Relaxed structures: F-43m ZnSe(110) on Cmc21 Bi2SiO5(100)

4 cells of ZnSe(110) on 3 of Bi2SiO5(100), with [1-10] along [01-1]; the film is strained by +1.6% and −4.9% in the plane and +0.7% along its normal. The learned potential PET-MAD placed the film on the substrate, for up to three pairs of terminations. DFT then relaxed up to 6 Å on each side of the interface, with the rest of the substrate held and the rest of the film rigid, and the same atoms of each slab alone.

The interface (36 Bi, 90 O, 40 Se, 18 Si and 40 Zn atoms), relaxed in r2SCAN+rVV10:
224
Lattice="5.3101 5.467 0 -10.6202 5.467 0 0 0 56" pbc="T T F"
O -0.978 0.545 6.838
O -8.944 4.925 6.838
O -3.634 4.925 6.838
O 1.676 4.925 6.838
O -6.288 6.012 6.838
O -0.978 6.012 6.838
Bi -5.391 4.471 7.825
Bi -0.081 4.471 7.825
Bi -8.044 6.464 7.826
Bi -2.734 6.464 7.826
Bi 2.576 6.464 7.826
Bi -5.391 9.938 7.825
O 0.497 0.622 9.262
O -7.466 4.851 9.265
O -2.156 4.851 9.265
O 3.154 4.852 9.265
O -4.813 6.089 9.262
O 0.497 6.089 9.262
O -1.17 2.574 10.168
O -3.826 2.9 10.168
O 1.484 2.9 10.168
O -6.48 8.041 10.168
O -1.17 8.041 10.168
O -3.826 8.367 10.168
Si 0.269 1.761 10.38
Si -2.386 3.71 10.38
Si 2.924 3.71 10.38
Si -5.041 7.228 10.38
Si 0.269 7.228 10.38
Si -2.386 9.177 10.38
O 0.339 1.185 11.886
O -7.626 4.289 11.884
O -2.316 4.289 11.884
O 2.995 4.289 11.884
O -4.971 6.652 11.886
O 0.339 6.652 11.886
Bi -5.289 4.256 12.899
Bi 0.021 4.256 12.899
Bi -7.944 6.678 12.899
Bi -2.634 6.678 12.899
Bi 2.676 6.678 12.899
Bi -5.289 9.723 12.899
O -3.86 2.681 14.194
O 1.451 2.681 14.194
O -1.204 2.786 14.194
O -9.17 5.415 14.182
O -3.86 5.415 14.182
O 1.451 5.415 14.182
O -6.515 5.519 14.182
O -1.204 5.519 14.182
O 4.106 5.519 14.182
O -3.86 8.148 14.194
O -6.515 8.253 14.194
O -1.204 8.253 14.194
Bi 0.021 1.523 15.477
Bi -2.634 3.944 15.477
Bi 2.676 3.944 15.477
Bi -5.289 6.99 15.477
Bi 0.021 6.99 15.477
Bi -2.634 9.411 15.477
O -2.263 1.783 16.582
O -4.918 3.684 16.582
O 0.392 3.684 16.582
O -7.573 7.25 16.582
O -2.263 7.25 16.582
O -4.918 9.151 16.582
Si -5.027 4.488 17.971
Si 0.284 4.488 17.971
O -6.443 5.337 17.971
O -1.133 5.337 17.971
O 4.177 5.337 17.971
O -9.098 5.597 17.971
O -3.788 5.597 17.971
O 1.522 5.597 17.971
Si -7.682 6.446 17.971
Si -2.372 6.446 17.971
Si 2.939 6.446 17.971
Si -5.027 9.955 17.971
O -2.263 1.783 19.361
O -4.918 3.684 19.361
O 0.392 3.684 19.361
O -7.573 7.25 19.361
O -2.263 7.25 19.361
O -4.918 9.151 19.361
Bi 0.021 1.523 20.466
Bi -2.634 3.944 20.466
Bi 2.676 3.944 20.466
Bi -5.289 6.99 20.466
Bi 0.021 6.99 20.466
Bi -2.634 9.411 20.466
O -3.86 2.681 21.749
O 1.451 2.681 21.749
O -1.204 2.786 21.749
O -3.86 8.148 21.749
O -6.515 8.253 21.749
O -1.204 8.253 21.749
O -9.17 5.415 21.761
O -3.86 5.415 21.761
O 1.451 5.415 21.761
O -6.515 5.519 21.761
O -1.204 5.519 21.761
O 4.106 5.519 21.761
Bi -5.289 4.256 23.044
Bi 0.021 4.256 23.044
Bi -7.944 6.678 23.044
Bi -2.634 6.678 23.044
Bi 2.676 6.678 23.044
Bi -5.289 9.723 23.044
O -7.616 4.423 23.979
O 2.976 4.406 24.029
O 0.345 1.121 24.101
O -2.322 4.295 24.051
O 0.277 6.407 24.083
O -4.851 6.646 24.333
Si -2.423 3.605 25.505
Si 2.878 3.826 25.531
Si 0.184 7.145 25.509
O -1.161 8.09 25.496
Si -2.272 9.313 25.488
Si 0.303 1.802 25.569
O -3.779 2.645 25.571
O 1.548 2.887 25.682
Si -4.947 7.516 25.676
O -1.11 2.636 25.761
O -6.392 8.323 25.752
O -3.765 8.675 25.782
O -7.053 4.935 26.549
O -2.608 4.643 26.719
O 2.948 4.983 26.662
O 0.536 0.742 26.762
O 0.158 6.228 26.835
O -4.752 6.716 27.1
Bi -5.01 4.552 27.769
Bi -5.656 10.138 27.957
Bi -7.873 6.255 28.341
Bi 2.127 6.435 28.278
Bi -1.228 5.212 28.416
O -3.588 9.918 28.651
O -1.679 7.353 28.904
O -1.135 0.806 29.102
O -3.503 5.353 29.133
Bi -3.789 7.566 29.079
O -6.144 5.49 29.233
O 1.362 4.814 29.266
Se -4.159 2.455 30.818
Zn 2.092 3.885 30.788
Se -8.756 6.882 30.945
Se -6.044 9.194 30.919
Zn -0.415 0.659 30.961
Zn -1.166 7.506 30.958
Zn -3.838 4.808 31.062
Se -1.489 5.152 31.311
Zn -7.555 5.689 32.719
Se -2.469 8.707 32.681
Se -5.133 5.894 32.8
Zn -4.879 8.305 32.845
Se -1.15 1.776 33.008
Zn 1.776 7.005 33.011
Se 1.599 4.607 33.065
Zn -0.706 4.116 33.288
Zn -1.593 7.725 34.825
Zn -4.232 4.951 34.881
Se -8.374 6.572 34.884
Se -5.686 9.302 34.914
Zn -0.141 0.774 34.956
Se -4.513 2.554 34.952
Zn 2.56 3.503 34.978
Se -1.853 5.305 35.024
Se -1.118 1.821 36.935
Zn -0.845 4.228 36.935
Se 1.538 4.554 36.935
Zn -7.482 5.595 36.935
Se -5.1 5.921 36.935
Zn 1.81 6.961 36.935
Zn -4.827 8.328 36.935
Se -2.445 8.654 36.935
Zn -0.181 0.811 38.944
Se -4.436 2.504 38.944
Zn 2.474 3.544 38.944
Zn -4.164 4.911 38.944
Se -1.781 5.238 38.944
Se -8.419 6.604 38.944
Zn -1.509 7.645 38.944
Se -5.764 9.338 38.944
Se -1.118 1.821 40.953
Zn -0.845 4.228 40.954
Se 1.538 4.554 40.953
Zn -7.482 5.595 40.954
Se -5.1 5.921 40.953
Zn 1.81 6.961 40.954
Zn -4.827 8.328 40.954
Se -2.445 8.654 40.953
Zn -0.181 0.811 42.963
Se -4.436 2.504 42.963
Zn 2.474 3.544 42.963
Zn -4.164 4.911 42.963
Se -1.781 5.238 42.963
Se -8.419 6.604 42.963
Zn -1.509 7.645 42.963
Se -5.764 9.338 42.963
Zn -0.835 4.217 44.939
Zn -7.473 5.584 44.939
Zn 1.82 6.951 44.939
Zn -4.818 8.317 44.939
Se -1.103 1.804 44.992
Se 1.552 4.538 44.992
Se -5.086 5.904 44.992
Se -2.431 8.638 44.992
Se -4.44 2.508 46.943
Se -1.785 5.241 46.943
Se -8.423 6.608 46.943
Se -5.768 9.341 46.943
Zn -0.191 0.828 47.071
Zn 2.464 3.561 47.071
Zn -4.174 4.928 47.071
Zn -1.519 7.661 47.071
Zn -0.564 3.917 48.486
Zn -7.202 5.283 48.486
Zn 2.091 6.65 48.486
Zn -4.547 8.017 48.486
Se -1.035 1.718 49.16
Se 1.62 4.451 49.16
Se -5.018 5.818 49.16
Se -2.363 8.552 49.16

The strained slab of F-43m ZnSe(110) alone (40 Se and 40 Zn atoms), relaxed in r2SCAN+rVV10:
80
Lattice="5.3101 5.467 0 -10.6202 5.467 0 0 0 32" pbc="T T F"
Se -4.346 2.407 6.788
Se -1.691 5.14 6.788
Se -8.329 6.507 6.788
Se -5.673 9.24 6.787
Zn 0.108 0.505 7.462
Zn 2.763 3.239 7.462
Zn -3.874 4.606 7.462
Zn -1.219 7.339 7.462
Zn -0.848 4.25 8.877
Zn -7.485 5.617 8.878
Zn 1.808 6.984 8.878
Zn -4.83 8.351 8.877
Se -1.114 1.83 9.006
Se 1.541 4.564 9.006
Se -5.097 5.931 9.006
Se -2.441 8.664 9.006
Zn -0.165 0.807 11.01
Se -4.415 2.494 10.958
Zn 2.49 3.541 11.01
Zn -4.148 4.907 11.01
Se -1.76 5.227 10.957
Se -8.398 6.595 10.958
Zn -1.492 7.641 11.01
Se -5.743 9.328 10.958
Se -1.113 1.83 12.987
Zn -0.84 4.237 12.988
Se 1.542 4.564 12.987
Zn -7.478 5.604 12.988
Se -5.096 5.93 12.987
Zn 1.815 6.971 12.988
Zn -4.823 8.337 12.988
Se -2.441 8.664 12.987
Zn -0.176 0.82 14.997
Se -4.432 2.514 14.997
Zn 2.479 3.554 14.997
Zn -4.159 4.921 14.997
Se -1.777 5.247 14.997
Se -8.414 6.614 14.997
Zn -1.504 7.654 14.997
Se -5.759 9.347 14.997
Se -1.113 1.83 17.006
Zn -0.84 4.237 17.006
Se 1.542 4.564 17.006
Zn -7.478 5.604 17.006
Se -5.096 5.93 17.006
Zn 1.815 6.971 17.006
Zn -4.823 8.337 17.006
Se -2.441 8.664 17.006
Zn -0.176 0.82 19.016
Se -4.432 2.514 19.015
Zn 2.479 3.554 19.016
Zn -4.159 4.921 19.016
Se -1.777 5.247 19.015
Se -8.414 6.614 19.015
Zn -1.504 7.654 19.016
Se -5.759 9.347 19.015
Se -1.099 1.814 21.044
Zn -0.831 4.226 20.992
Se 1.556 4.547 21.044
Zn -7.468 5.593 20.992
Se -5.081 5.914 21.044
Zn 1.824 6.96 20.992
Zn -4.813 8.327 20.992
Se -2.426 8.647 21.044
Se -4.436 2.517 22.995
Se -1.781 5.251 22.995
Se -8.418 6.617 22.995
Se -5.763 9.351 22.995
Zn -0.187 0.837 23.124
Zn 2.468 3.57 23.124
Zn -4.169 4.937 23.124
Zn -1.514 7.671 23.124
Zn -0.56 3.926 24.539
Zn -7.197 5.293 24.539
Zn 2.095 6.659 24.539
Zn -4.542 8.026 24.539
Se -1.031 1.727 25.213
Se 1.625 4.461 25.213
Se -5.013 5.827 25.213
Se -2.358 8.561 25.213
